Relaxed structures: amorphous SiO2/HfO2 with an oxide layer of 75% Ra and 25% Po

Each slab has the added oxide between SiO2 below and HfO2 above. Learned potentials melted, quenched and relaxed it. DFT then relaxed only its middle, for up to 12 steps.

A slab (Hf24O106Po2Ra6Si24), relaxed in r2SCAN:
162
Lattice="10.5 0 0 0 10.5 0 0 0 30" pbc="T T F"
O 8.064 9.692 5.173
O 6.904 7.275 5.414
O 8.141 2.042 5.614
O 1.685 6.778 5.684
O 9.667 7.594 5.689
O 1.143 9.414 5.678
O 4.306 6.373 5.811
Si 8.178 8.204 5.878
O 1.596 1.596 5.992
O 2.412 4.269 6.052
Si 8.206 0.493 6.168
Si 0.683 7.931 6.212
Si 2.838 5.842 6.338
O 10.346 3.455 6.367
Si 5.647 7.048 6.466
Si 0.858 0.258 6.56
Si 1.409 3.101 6.625
O 9.749 0.4 6.682
Si 8.802 3.103 6.691
O 8.108 4.556 6.866
O 5.395 8.51 7.196
O 6.993 0.261 7.263
O 7.948 8.412 7.499
O 6.148 6.028 7.615
O 0.767 7.976 7.842
O 2.857 6.079 7.932
Si 6.639 9.309 7.931
O 8.52 2.298 8.087
O 1.36 10.481 8.083
O 1.627 2.932 8.212
Si 7.375 5.182 8.183
Si 0.899 9.18 8.933
O 8.396 6.106 8.999
O 6.852 3.969 9.117
O 0.303 5.042 9.151
Si 7.536 2.508 9.44
O 2.451 8.891 9.449
Si 1.274 3.791 9.517
Si 3.184 5.877 9.507
O 6.589 9.34 9.521
O 4.758 6.096 9.806
O 6.293 1.561 9.937
O 2.74 4.367 9.95
Si 9.613 5.789 9.992
O 0.008 9.532 10.195
O 8.566 2.342 10.702
O 2.417 6.752 10.684
O 10.079 7.142 10.652
O 0.627 3.019 10.788
Si 2.877 8.336 10.865
O 9.152 4.768 11.142
Si 6.99 9.067 11.068
Si 5.234 6.771 11.219
O 6.731 7.452 11.307
O 4.429 8.2 11.269
O 4.033 0.845 11.397
Si 5.658 1.199 11.44
Si 9.962 8.564 11.413
Si 9.64 3.264 11.479
O 8.5 9.194 11.557
O 6.253 10.226 11.935
O 2.335 9.37 11.961
O 5.081 5.758 12.409
O 5.838 2.368 12.486
Si 3.071 0.176 12.553
Ra 3.324 3.773 12.632
O 0.21 8.422 12.815
O 2.085 1.297 13.128
O 9.674 3.086 13.084
O 0.933 5.019 13.336
O 9.017 6.468 13.443
Po 7.096 6.471 13.87
O 3.79 10.213 13.959
Hf 0.399 6.888 14.1
Si 0.095 3.925 14.199
O 7.139 8.462 14.264
Hf 5.403 9.331 14.784
Ra 6.559 2.983 14.937
O 2.336 6.855 14.926
O 4.945 7.112 14.935
O 1.084 2.894 14.984
Hf 2.215 1.233 15.211
O 3.793 4.521 15.276
O 9.817 4.767 15.352
O 6.185 0.44 15.482
Si 3.688 6.137 15.463
O 8.798 2.105 15.809
O 10.209 7.499 15.836
O 7.173 5.869 15.884
O 1.19 10.364 15.953
O 3.919 1.883 16.089
Ra 8.808 10.005 16.37
O 5.212 8.972 16.748
Hf 9.202 6.179 16.989
Po 10.031 2.918 17.13
O 3.979 6.226 17.081
Hf 5.927 7.123 17.177
Hf 3.154 3.622 17.387
Hf 5.264 0.715 17.5
O 1.458 4.731 17.488
Ra 2.035 8.36 17.486
O 7.86 7.499 17.69
O 1.922 2.109 17.751
O 8.749 4.367 17.963
O 7.014 0.639 18.141
O 9.878 1.233 18.387
O 4.828 2.648 18.45
O 10.354 6.656 18.576
O 4.221 10.191 18.805
O 5.666 6.661 19.057
O 3.06 4.285 19.436
Hf 1.27 5.454 19.417
Hf 1.137 1.107 19.506
O 2.556 6.925 19.788
O 1.818 9.808 19.788
Ra 8.168 5.841 20.325
Hf 4.312 2.981 20.407
Ra 7.995 1.155 20.472
O 2.82 1.647 20.508
Hf 4.329 6.568 20.485
Hf 3.668 10.21 20.66
O 0.147 4.871 20.88
O 5.255 1.241 20.998
O 0.037 1.357 21.038
O 5.24 4.772 21.012
O 4.77 8.422 21.04
O 1.649 3.093 22.632
O 6.905 3.09 22.64
O 1.654 6.589 22.632
O 6.904 6.583 22.637
O 1.649 10.087 22.631
O 6.899 10.093 22.639
O 4.375 3.089 22.825
O 9.625 3.094 22.836
O 4.377 6.589 22.833
O 9.626 6.593 22.828
O 4.373 10.092 22.834
O 9.619 10.09 22.823
Hf 0.235 1.339 23.112
Hf 5.49 1.342 23.123
Hf 0.24 4.844 23.117
Hf 5.492 4.839 23.12
Hf 0.239 8.343 23.113
Hf 5.487 8.341 23.12
Hf 2.901 3.089 24.216
Hf 8.153 3.091 24.227
Hf 2.901 6.588 24.219
Hf 8.155 6.59 24.221
Hf 2.898 10.089 24.218
Hf 8.153 10.089 24.22
O 1.602 1.339 24.584
O 4.044 1.344 24.644
O 6.855 1.344 24.599
O 9.297 1.335 24.64
O 1.604 4.845 24.594
O 4.046 4.835 24.639
O 6.856 4.839 24.598
O 9.299 4.845 24.645
O 1.606 8.341 24.588
O 4.047 8.339 24.644
O 6.858 8.339 24.59
O 9.3 8.342 24.641

A slab (Hf24O106Po2Ra6Si24), relaxed in r2SCAN:
162
Lattice="10.5 0 0 0 10.5 0 0 0 30" pbc="T T F"
O 3.106 8.949 5.183
O 0.48 10.253 5.212
O 5.95 8.423 5.334
O 4.925 0.256 5.663
O 8.492 9.428 5.771
O 8.967 1.576 5.912
Si 4.584 9.181 5.861
Si 1.683 9.349 5.906
O 7.892 6.78 6.009
Si 9.61 0.079 6.09
Si 7.364 8.308 6.178
O 0.907 7.991 6.299
O 6.48 2.259 6.426
O 8.209 4.13 6.602
O 10.202 5.732 6.721
Si 8.014 2.541 6.834
Si 5.309 1.259 6.867
Si 8.597 5.654 6.953
O 3.987 2.076 7.236
O 2.145 10.183 7.218
Si 0.682 6.831 7.378
O 4.511 8.769 7.455
O 10.131 0.107 7.648
O 2.105 6.207 7.749
O 7.072 8.589 7.761
O 5.833 0.377 8.13
Si 1.116 0.447 8.211
O 1.533 2.036 8.196
O 8.243 2.182 8.406
Si 3.064 2.583 8.434
Si 5.747 9.278 8.4
O 3.358 4.165 8.502
O 8.265 6.064 8.503
O 0.012 7.313 8.782
Si 2.675 5.5 9.069
O 3.777 6.532 9.644
Si 9.157 6.896 9.63
O 1.084 10.164 9.606
O 3.494 1.694 9.753
Si 8.877 2.474 9.883
O 5.405 8.699 9.875
O 10.113 3.522 10.043
O 1.58 5.169 10.159
O 8.418 8.111 10.447
O 9.602 1.129 10.522
Si 4.384 7.657 10.623
O 7.62 3.022 10.683
O 9.669 5.944 10.843
Si 0.243 0.075 10.915
Si 0.229 4.739 10.924
O 3.171 8.593 11.236
Si 3.104 1.55 11.291
O 1.711 0.534 11.717
O 2.763 2.978 11.807
O 5.534 4.19 11.834
O 5.089 6.869 11.833
O 10.168 9.405 11.833
Si 8.604 8.742 11.993
O 4.029 0.481 12.089
Si 6.973 3.443 12.113
Si 2.943 9.755 12.312
O 7.652 10.046 12.317
O 0.747 4.468 12.445
Si 4.933 5.461 12.686
O 6.667 1.984 12.787
O 3.317 5.205 12.917
Si 2.24 3.979 12.992
O 7.934 4.376 12.957
O 8.569 7.726 13.208
Si 7.618 0.801 13.389
O 2.453 9.36 13.735
O 9.086 1.355 13.808
O 5.714 5.635 14.055
Po 0.46 7.53 14.255
O 2.148 3.174 14.36
Hf 7.727 5.535 14.676
Po 1.145 0.697 14.832
O 7.059 0.561 14.921
O 9.631 6.283 15.181
O 0.101 9.318 15.343
O 1.846 6.781 15.404
Hf 8.475 1.903 15.827
O 7.889 3.787 15.756
O 10.442 1.75 16.142
O 6.964 6.597 16.127
O 2.497 0.648 16.206
Ra 8.071 8.811 16.434
Ra 4.72 2.247 16.541
Ra 1.119 4.416 16.502
Ra 4.187 7.319 16.577
O 3.662 4.744 17.196
O 8.026 1.101 17.581
O 5.482 0.014 17.828
Ra 7.54 5.107 18.375
Ra 0.63 10.47 18.522
O 2.8 8.785 18.719
O 5.461 3.492 18.875
O 9.734 3.607 18.996
O 5.225 6.382 18.984
O 9.697 6.532 19.036
O 1.99 3.702 19.093
Hf 7.158 0.125 19.233
Hf 3.851 4.855 19.176
O 2.173 6.218 19.174
O 8.668 9.242 19.262
Hf 4.182 10.078 19.375
O 2.829 1.036 19.631
Hf 0.524 5.11 19.724
O 6.11 8.982 19.666
O 5.479 0.954 20.332
Hf 2.304 7.751 20.573
Hf 9.393 7.784 20.562
O 0.625 8.844 20.556
Hf 2.081 2.528 20.734
Hf 5.813 2.837 20.749
Hf 5.599 7.414 20.706
Hf 9.288 2.696 20.776
O 7.929 1.12 20.856
O 7.571 3.779 20.858
O 3.915 3.505 20.954
O 3.982 8.873 21.035
O 0.426 1.287 21.053
O 7.527 6.795 21.052
O 3.926 6.254 21.189
O 0.518 6.443 21.244
O 0.481 3.834 21.272
O 2.271 2.292 22.819
O 5.772 2.292 22.822
O 9.272 2.293 22.822
O 2.273 7.544 22.828
O 5.772 7.54 22.825
O 9.276 7.544 22.825
O 2.276 5.017 23.017
O 5.774 5.013 23.019
O 9.275 5.017 23.022
O 2.275 10.265 23.02
O 5.775 10.263 23.016
O 9.274 10.265 23.018
Hf 0.523 0.88 23.303
Hf 4.026 0.878 23.302
Hf 7.526 0.88 23.305
Hf 0.525 6.132 23.309
Hf 4.025 6.13 23.307
Hf 7.525 6.129 23.307
Hf 2.275 3.542 24.404
Hf 5.774 3.541 24.408
Hf 9.274 3.542 24.408
Hf 2.273 8.794 24.412
Hf 5.774 8.793 24.409
Hf 9.274 8.793 24.409
O 0.524 2.247 24.775
O 4.024 2.246 24.773
O 7.525 2.246 24.779
O 0.527 4.687 24.832
O 4.024 4.688 24.832
O 7.523 4.687 24.834
O 0.523 7.498 24.783
O 4.026 7.497 24.781
O 7.525 7.497 24.778
O 0.524 9.94 24.832
O 4.026 9.939 24.833
O 7.523 9.938 24.833

A slab (Hf24O106Po2Ra6Si24), relaxed in r2SCAN:
162
Lattice="10.5 0 0 0 10.5 0 0 0 30" pbc="T T F"
O 5.563 3.87 5.248
O 8.309 4.967 5.262
O 2.836 3.386 5.482
O 0.028 6.51 5.521
O 0.514 9.245 5.637
O 0.252 3.848 5.745
O 1.137 1.319 5.94
Si 7.028 4.199 5.95
Si 9.777 5.136 5.984
O 6.629 0.207 6.142
Si 4.324 3.213 6.124
O 9.182 0.542 6.161
O 7.637 2.713 6.158
Si 1.472 2.885 6.218
O 4.456 1.588 6.253
O 4.326 9.26 6.301
Si 0.607 7.782 6.351
Si 0.201 0.11 6.472
Si 5.103 0.162 6.694
Si 7.81 1.194 6.658
O 2.194 7.564 6.67
O 6.644 5.121 7.245
Si 3.623 8.075 7.24
O 4.365 4.037 7.546
O 4.559 6.758 7.454
O 9.522 5.233 7.571
O 10.154 7.907 7.675
O 1.792 2.909 7.81
Si 5.218 5.362 8.013
O 0.399 10.289 8.094
O 5.194 0.178 8.302
O 7.838 1.337 8.259
O 3.38 8.829 8.666
Si 10.381 8.952 8.907
Si 9.918 5.378 9.139
Si 0.958 2.779 9.238
O 0.779 6.233 9.279
O 10.251 1.665 9.416
Si 4.547 9.681 9.458
Si 8.639 1.645 9.574
O 0.014 3.995 9.644
O 5.379 5.538 9.593
O 1.164 8.589 9.882
O 3.306 6.731 9.996
O 9.249 9.115 10.017
O 7.939 2.991 10.115
O 8.717 5.769 10.146
Si 1.769 7.119 10.178
O 5.304 8.428 10.163
O 2.117 2.695 10.36
Si 4.979 6.828 10.596
O 4.219 0.203 10.698
O 8.122 0.623 10.735
O 6.551 6.767 11.314
Si 9.058 9.973 11.416
Si 7.783 5.744 11.51
Si 7.356 2.797 11.605
O 1.562 6.834 11.802
O 6.018 1.913 11.887
Si 2.255 2.988 11.948
Si 4.654 1.025 12.043
O 6.996 4.323 11.959
O 10.311 0.372 12.079
O 4.305 6.668 12.194
O 2.725 4.495 12.353
O 3.416 1.995 12.462
O 8.625 2.39 12.593
Si 2.812 6.09 12.603
O 8.545 9.13 12.623
O 0.82 2.718 12.651
O 8.546 6.087 12.867
Si 10.086 1.717 12.987
O 4.822 0.025 13.321
Ra 6.661 8.002 13.698
Po 3.19 8.926 13.788
O 2.58 6.614 14.102
Ra 10.333 7.495 14.103
O 9.972 1.62 14.597
Ra 7.864 3.865 14.807
O 1.782 9.668 14.995
O 4.389 8.571 15.289
O 9.737 5.368 15.718
O 6.961 6.253 15.686
Ra 4.491 5.558 16.055
Po 0.682 0.964 16.326
Ra 5.328 0.755 16.395
O 2.197 2.125 16.406
O 8.959 8.348 16.537
O 5.806 3.357 16.684
Hf 8.544 6.401 16.881
Ra 2.264 8.328 17.629
O 0.087 2.051 18.056
O 10.42 7.064 18.246
O 7.981 4.903 18.317
O 4.502 7.121 18.28
O 0.275 9.958 18.322
O 3.889 4.587 18.442
O 4.312 9.891 18.419
O 4.024 2.059 18.467
O 7.53 2.277 18.53
O 7.439 7.402 18.544
O 7.349 9.964 18.472
O 0.553 4.476 18.645
Hf 5.674 3.277 18.711
Hf 9.174 8.663 18.68
Hf 2.282 3.344 18.787
Hf 9.256 3.341 18.949
Hf 5.78 8.52 19.026
O 2.224 6.956 19.909
Hf 0.484 0.563 20.044
Hf 3.938 0.624 20.008
Hf 7.487 0.786 20.039
O 2.082 1.83 20.027
Hf 3.985 5.983 20.007
Hf 0.436 6.053 19.989
Hf 7.543 6.021 20.109
O 5.721 1.806 20.217
O 9.317 1.862 20.323
O 5.859 4.591 20.308
O 9.215 7.196 20.36
O 9.215 9.84 20.442
O 2.413 4.45 20.505
O 9.214 4.596 20.542
O 5.756 7.125 20.498
O 2.23 9.889 20.466
O 5.729 9.842 20.565
O 0.504 0.46 22.153
O 4.001 0.458 22.153
O 7.506 0.456 22.152
O 0.511 5.713 22.172
O 4.01 5.708 22.166
O 7.509 5.707 22.166
O 0.507 3.185 22.361
O 4.005 3.182 22.358
O 7.508 3.181 22.355
O 0.508 8.431 22.359
O 4.009 8.429 22.35
O 7.507 8.427 22.351
Hf 5.757 4.296 22.647
Hf 2.259 9.547 22.635
Hf 5.758 9.545 22.633
Hf 9.257 9.544 22.637
Hf 2.258 4.299 22.654
Hf 9.257 4.299 22.652
Hf 0.504 1.707 23.742
Hf 4.004 1.706 23.741
Hf 7.505 1.706 23.74
Hf 4.011 6.962 23.748
Hf 7.508 6.96 23.749
Hf 0.51 6.963 23.755
O 2.253 0.412 24.11
O 5.756 0.413 24.104
O 9.254 0.412 24.109
O 2.265 5.666 24.13
O 5.761 5.665 24.121
O 9.258 5.665 24.127
O 2.255 2.853 24.175
O 5.755 2.854 24.17
O 9.254 2.854 24.174
O 2.262 8.11 24.169
O 5.759 8.11 24.169
O 9.256 8.108 24.17

A slab (Hf24O106Po2Ra6Si24), relaxed in r2SCAN:
162
Lattice="10.5 0 0 0 10.5 0 0 0 30" pbc="T T F"
O 8.124 0.929 5.26
O 7.974 6.078 5.404
O 0.269 1.223 5.532
O 9.106 3.44 5.461
O 7.489 8.835 5.477
O 5.513 0.102 5.573
Si 9.298 1.867 5.898
Si 7.098 10.354 5.922
O 2.879 0.58 6.072
O 4.642 2.486 6.165
Si 8.251 4.642 6.183
O 5.643 7.14 6.197
Si 7.268 7.373 6.158
O 1.047 9.253 6.337
O 6.774 4.021 6.383
O 4.247 4.987 6.42
Si 1.318 0.357 6.453
Si 4.408 0.924 6.457
O 2.831 7.26 6.516
Si 4.265 6.544 6.84
Si 5.257 3.793 6.851
Si 1.547 7.996 7.243
O 7.22 0.104 7.534
O 9.171 1.807 7.518
O 0.276 7.023 7.526
O 9.016 5.047 7.572
O 8.074 7.434 7.591
O 4.71 0.629 8.047
O 1.049 0.831 7.99
Si 9.333 6.546 8.146
O 5.75 8.758 8.35
O 5.366 3.629 8.464
O 4.401 6.579 8.462
Si 6.03 10.327 8.588
Si 10.263 1.562 8.671
O 2.059 8.61 8.651
O 2.837 3.448 9.024
O 0.194 3.002 9.248
Si 5.157 7.651 9.422
Si 4.319 3.632 9.682
O 9.546 6.635 9.766
O 9.673 0.647 9.879
Si 1.486 3.711 9.865
O 1.241 5.288 9.931
O 6.343 0.284 10.08
Si 2.429 8.737 10.209
O 6.441 7.187 10.281
O 3.983 8.195 10.409
O 4.56 4.971 10.587
Si 0.391 6.427 10.692
O 4.409 2.409 10.76
O 1.392 7.652 10.964
O 2.299 10.084 10.988
Si 9.418 0.058 11.38
O 1.697 3.123 11.394
O 9.141 9 11.539
Si 6.581 0.224 11.65
O 8.05 0.821 11.963
O 10.384 5.847 12.141
Po 7.37 7.529 12.145
Si 4.79 5.224 12.175
O 6.291 9.26 12.283
O 0.087 0.699 12.386
Si 4.641 2.403 12.354
O 5.592 1.111 12.594
Po 0.156 2.724 12.629
O 5.388 3.793 12.737
O 3.309 5.521 12.773
O 5.742 6.368 12.761
O 3.436 2.251 13.447
Ra 2.444 9.251 13.438
Si 0.068 6.056 13.767
O 0.409 7.603 14.138
O 1.284 5.074 14.272
Si 2.868 5.539 14.344
O 7.291 7.916 14.383
O 9.2 5.789 14.539
O 9.236 9.871 14.935
Si 3.597 2.74 15.045
Ra 6.754 0.113 15.056
O 3.768 4.372 15.082
O 3.133 6.92 15.073
Hf 9.125 7.972 15.162
O 4.846 1.915 15.674
O 2.373 2.312 15.959
O 2.299 10.13 16.037
Ra 0.148 1.05 16.201
Ra 5.584 6.552 16.291
O 5.099 9.651 16.788
Hf 3.697 0.602 16.971
O 9.246 7.9 17.095
Ra 1.669 7.922 17.407
Ra 8.743 3.787 17.988
O 4.025 7.379 18.381
O 0.396 2.249 18.481
O 3.544 2.202 18.51
O 6.632 2.302 18.496
O 0.478 5.079 18.548
O 6.523 5.054 18.524
O 10.294 10.097 18.5
O 6.916 7.669 18.574
O 3.513 4.774 18.718
O 3.505 10.113 18.73
O 7.069 10.18 18.66
Hf 8.652 8.912 18.834
Hf 5.279 8.908 18.948
Hf 5.189 3.543 19.129
Hf 1.838 3.561 19.057
Hf 0.05 0.895 20.095
Hf 6.996 1.084 20.149
Hf 6.979 6.248 20.128
Hf 3.589 6.32 20.128
O 1.745 7.24 20.053
O 8.999 7.352 20.056
O 8.797 1.994 20.198
Hf 3.468 0.925 20.281
Hf 0.1 6.084 20.262
O 1.819 2.166 20.54
O 5.295 7.444 20.523
O 5.195 2.172 20.598
O 8.735 4.921 20.58
O 5.274 10.132 20.633
O 1.785 4.769 20.728
O 5.284 4.888 20.7
O 8.787 10.054 20.655
O 1.74 10.196 20.703
O 0.025 0.763 22.329
O 3.525 0.77 22.325
O 7.025 0.771 22.327
O 0.028 6.013 22.332
O 3.525 6.022 22.33
O 7.024 6.023 22.333
O 0.027 3.488 22.523
O 3.526 3.496 22.526
O 7.029 3.497 22.52
O 0.025 8.737 22.514
O 3.526 8.744 22.527
O 7.025 8.744 22.526
Hf 1.776 4.609 22.815
Hf 5.277 4.613 22.811
Hf 8.779 4.611 22.814
Hf 1.774 9.858 22.807
Hf 5.275 9.861 22.813
Hf 8.776 9.86 22.808
Hf 0.025 2.02 23.914
Hf 3.524 2.023 23.911
Hf 7.026 2.027 23.91
Hf 0.026 7.275 23.912
Hf 3.525 7.273 23.916
Hf 7.025 7.276 23.917
O 1.774 0.728 24.279
O 5.272 0.733 24.282
O 8.774 0.73 24.281
O 1.773 3.17 24.343
O 5.278 3.173 24.335
O 8.776 3.172 24.34
O 1.778 5.98 24.287
O 5.274 5.982 24.285
O 8.776 5.982 24.285
O 1.77 8.422 24.338
O 5.276 8.424 24.344
O 8.779 8.425 24.337

A slab (Hf24O106Po2Ra6Si24), relaxed in r2SCAN:
162
Lattice="10.5 0 0 0 10.5 0 0 0 30" pbc="T T F"
O 7.371 4.934 5.395
O 4.651 5.591 5.367
O 1.428 1.684 5.642
O 9.384 2.866 5.637
O 2.756 3.813 5.603
O 6.246 7.569 5.582
O 9.777 0.232 5.906
Si 6.162 5.963 5.884
O 4.251 1.66 6.069
Si 10.389 1.69 6.21
O 6.855 2.518 6.247
Si 8.045 3.649 6.223
Si 3.29 5.213 6.186
O 2.093 6.323 6.198
O 6.211 10.37 6.208
Si 2.782 2.344 6.291
O 8.3 8.687 6.355
O 0.492 8.458 6.545
Si 6.706 8.83 6.527
Si 5.757 1.38 6.682
Si 9.676 9.382 6.79
Si 1.117 7.121 7.236
O 6.214 5.723 7.489
O 8.59 4.231 7.663
O 3.717 4.89 7.716
O 10.267 6.33 7.722
O 10.495 1.789 7.842
O 2.528 2.356 7.91
O 6.161 8.542 8.024
O 5.701 1.542 8.295
O 9.468 9.701 8.361
O 0.676 4.146 8.527
Si 9.78 4.975 8.489
Si 5.046 5.304 8.521
O 2.06 7.514 8.508
Si 1.121 2.605 8.684
O 5.663 4.018 9.336
O 4.785 6.598 9.427
Si 5.312 8.151 9.355
Si 6.181 2.479 9.488
O 3.958 9.044 9.457
O 1.304 9.813 9.588
O 7.754 2.2 9.742
O 9.086 5.656 9.793
Si 2.391 8.558 9.755
Si 10.197 9.694 9.794
O 1.184 2.165 10.227
O 9.974 8.196 10.494
O 9.549 0.417 10.701
O 6.304 8.232 10.651
O 5.506 1.869 10.801
Si 9.556 6.689 10.957
Si 8.653 1.793 11.054
O 9.441 3.255 11.216
O 2.248 8.017 11.234
O 3.22 2.886 11.572
Si 1.745 2.257 11.74
O 0.064 5.694 11.807
Si 4.532 2.082 12.019
O 6.025 5.895 12.008
O 8.333 6.988 11.969
Si 6.75 7.38 11.988
O 7.885 1.605 12.436
Si 10.143 4.192 12.359
O 1.822 0.819 12.507
O 4.24 0.658 12.683
O 0.971 3.326 12.713
Po 6.992 4.234 12.912
O 5.248 2.983 13.172
Ra 3.673 7.122 13.162
O 6.358 8.175 13.293
Po 0.355 9.35 13.53
O 9.172 4.378 13.649
Si 2.967 0.507 13.876
Ra 6.506 0.096 14.149
O 1.202 7.808 14.343
O 3.715 9.704 14.545
O 6.253 4.748 14.645
O 1.391 0.093 14.743
O 3.182 1.919 14.687
O 9.207 9.797 14.838
O 3.333 5.076 14.857
Hf 4.355 3.472 15.181
O 9.284 7.304 15.846
O 6.016 2.433 16.052
Ra 0.985 5.796 16.071
Si 9.033 8.827 16.189
Ra 0.064 1.578 16.489
Ra 7.247 6.009 16.685
O 7.504 9.07 16.797
O 3.499 3.358 17.02
O 10.205 9.427 17.18
Ra 3.569 9.619 17.187
O 8.46 3.633 17.674
Hf 6.867 2.342 17.792
O 8.25 0.846 18.18
O 5.022 5.82 18.339
O 5.61 0.626 18.425
O 1.597 0.45 18.503
O 1.855 5.054 18.594
O 9.313 5.996 18.648
O 1.9 7.892 18.604
Hf 3.742 4.279 18.689
Hf 6.947 9.494 18.762
O 5.514 3.161 19.027
Hf 0.465 9.253 19.027
O 7.189 7.516 19.183
O 5.071 8.588 19.312
Hf 9.041 4.14 19.583
O 8.881 9.248 19.55
O 10.4 2.526 19.691
Hf 1.667 6.402 20.034
Hf 5.452 6.777 19.992
Hf 8.848 1.018 20.14
O 7.747 2.677 20.086
O 3.298 2.803 20.082
Hf 5.093 1.512 20.197
Hf 1.757 1.552 20.185
Hf 8.872 7.097 20.211
O 0.243 7.845 20.485
O 6.945 0.168 20.62
O 3.513 0.335 20.624
O 7.363 5.478 20.613
O 3.596 5.736 20.569
O 0.225 0.139 20.672
O 0.002 5.256 20.706
O 1.854 1.386 22.293
O 5.348 1.384 22.287
O 8.857 1.387 22.285
O 1.854 6.634 22.289
O 5.351 6.635 22.289
O 8.855 6.638 22.287
O 1.852 4.112 22.483
O 5.349 4.114 22.478
O 8.851 4.116 22.479
O 1.855 9.361 22.481
O 5.35 9.364 22.485
O 8.854 9.367 22.481
Hf 0.101 5.232 22.772
Hf 3.601 5.233 22.774
Hf 7.101 5.233 22.772
Hf 0.105 10.483 22.773
Hf 3.602 10.482 22.778
Hf 7.102 10.481 22.772
Hf 1.851 2.648 23.874
Hf 5.35 2.647 23.868
Hf 8.851 2.646 23.867
Hf 1.852 7.897 23.872
Hf 5.352 7.896 23.873
Hf 8.853 7.899 23.869
O 0.102 1.358 24.244
O 3.603 1.359 24.247
O 7.103 1.357 24.238
O 0.102 6.609 24.241
O 3.601 6.608 24.244
O 7.103 6.608 24.241
O 0.099 3.799 24.298
O 3.602 3.8 24.3
O 7.099 3.797 24.294
O 3.6 9.049 24.305
O 7.102 9.049 24.298
O 0.102 9.051 24.298

A slab (Hf24O106Po2Ra6Si24), relaxed in r2SCAN:
162
Lattice="10.5 0 0 0 10.5 0 0 0 30" pbc="T T F"
O 0.847 8.879 5.148
O 0.932 1.259 5.363
O 0.265 6.257 5.474
O 2.784 7.264 5.49
Si 1.23 7.497 5.918
Si 0.783 10.255 5.999
O 1.045 3.868 6.068
O 8.918 4.305 6.137
O 5.348 8.243 6.1
O 4.71 5.647 6.228
Si 4.135 7.156 6.347
Si 10.377 4.962 6.381
Si 1.398 2.364 6.492
O 9.794 10.191 6.595
O 8.168 1.87 6.718
O 2.973 2.084 6.794
O 4.761 0.127 6.884
O 6.418 3.913 6.915
O 2.071 10.156 7.017
Si 7.937 3.423 7.092
O 7.31 9.97 7.1
Si 5.804 9.42 7.168
Si 8.584 0.428 7.342
Si 3.33 0.616 7.423
Si 5.347 4.935 7.543
O 1.03 7.616 7.547
O 0.608 2.029 7.873
O 10.328 5.417 7.944
O 3.703 7.353 7.906
O 4.253 4.157 8.453
O 5.888 6.121 8.565
O 8.192 3.64 8.665
Si 0.256 6.779 8.712
O 5.713 8.797 8.672
O 9.165 0.664 8.864
O 3.46 0.611 9.031
Si 4.938 7.411 8.962
Si 10.455 1.575 9.278
O 9.758 7.807 9.509
O 1.282 6.271 9.863
O 1.054 0.711 10.036
O 2.613 2.805 10.031
Si 3.896 3.779 9.986
O 9.996 2.806 10.226
Si 8.547 3.536 10.224
Si 2.58 1.189 10.309
O 4.66 7.565 10.533
O 3.51 5.172 10.672
O 5.117 3.076 10.771
O 8.54 5.045 10.79
Ra 5.761 10.35 10.873
O 7.555 2.638 11.133
Si 9.512 8.299 11.077
Si 2.1 5.8 11.165
O 8.025 8.782 11.4
O 3.242 0.687 11.62
O 0.026 9.438 11.7
Si 6.174 2.833 12.024
O 1.384 4.667 12.044
O 9.831 6.921 11.98
O 2.567 7.115 12.041
Si 4.173 7.523 12.129
Si 8.777 5.7 12.261
O 0.463 1.624 12.766
O 4.55 8.902 12.792
Si 0.051 0.063 12.934
O 5.873 1.526 12.855
O 7.434 6.373 12.9
O 6.213 4.117 12.969
O 4.809 6.306 13.002
O 9.273 4.52 13.245
Hf 0.503 3.579 13.402
O 8.995 0.14 13.484
Si 6.144 5.596 13.597
Po 7.768 9.099 13.821
O 1.011 9.861 14.067
Ra 3.578 0.771 14.215
Po 0.815 7.714 14.39
O 9.257 7.828 14.488
O 0.977 5.325 14.74
O 1.263 2.911 15.161
O 6.2 5.666 15.177
O 7.699 9.582 15.757
O 4.625 9.607 15.894
Si 1.484 4.332 16.011
Ra 3.913 7.054 16.259
O 1.073 7.891 16.303
O 2.982 4.53 16.471
Ra 8.351 6.408 16.668
Hf 6.166 9.77 17.031
O 0.359 4.453 17.189
O 6.195 7.722 17.471
O 6.171 1.171 17.566
Ra 5.387 3.994 17.892
Ra 0.697 0.822 18.169
O 9.456 2.615 18.997
O 4.228 6.42 18.959
O 4.186 2.102 19.096
O 9.495 6.125 19.067
O 9.875 9.197 19.075
O 4.594 9.53 19.13
O 7.084 9.603 19.063
Hf 0.133 4.243 19.192
O 6.822 5.833 19.494
Hf 5.844 7.72 19.472
Hf 5.867 0.961 19.562
O 1.608 3.069 19.609
Hf 0.374 7.582 19.6
O 6.771 2.781 19.855
O 1.407 5.722 19.939
O 2.142 8.098 20.243
O 2.11 0.536 20.364
Hf 3.253 6.094 20.63
Hf 8.475 9.578 20.636
Hf 8.474 2.329 20.737
Hf 3.107 2.361 20.669
Hf 8.282 6.091 20.743
Hf 3.368 9.603 20.728
O 7.307 7.867 20.94
O 7.271 0.642 21.03
O 4.008 4.274 21.094
O 9.424 4.28 21.091
O 9.736 0.705 21.181
O 4.53 7.716 21.221
O 9.807 7.664 21.229
O 4.549 0.775 21.271
O 3.261 2.502 22.859
O 8.508 2.501 22.856
O 3.256 5.994 22.861
O 8.505 5.994 22.863
O 3.259 9.493 22.863
O 8.508 9.491 22.861
O 0.534 2.497 23.056
O 5.785 2.495 23.051
O 0.531 5.996 23.065
O 5.782 5.995 23.059
O 0.533 9.493 23.059
O 5.783 9.494 23.056
Hf 4.671 0.746 23.345
Hf 9.922 0.745 23.343
Hf 4.668 4.245 23.344
Hf 9.918 4.245 23.348
Hf 4.668 7.743 23.346
Hf 9.919 7.745 23.352
Hf 2.006 2.496 24.443
Hf 7.255 2.496 24.44
Hf 2.005 5.994 24.448
Hf 7.253 5.994 24.446
Hf 2.004 9.493 24.447
Hf 7.254 9.493 24.444
O 3.299 0.747 24.815
O 8.547 0.748 24.81
O 3.297 4.245 24.818
O 8.547 4.244 24.82
O 3.296 7.744 24.816
O 8.546 7.745 24.822
O 0.858 0.746 24.869
O 6.108 0.747 24.869
O 0.856 4.243 24.875
O 6.106 4.244 24.869
O 0.856 7.747 24.879
O 6.106 7.745 24.872
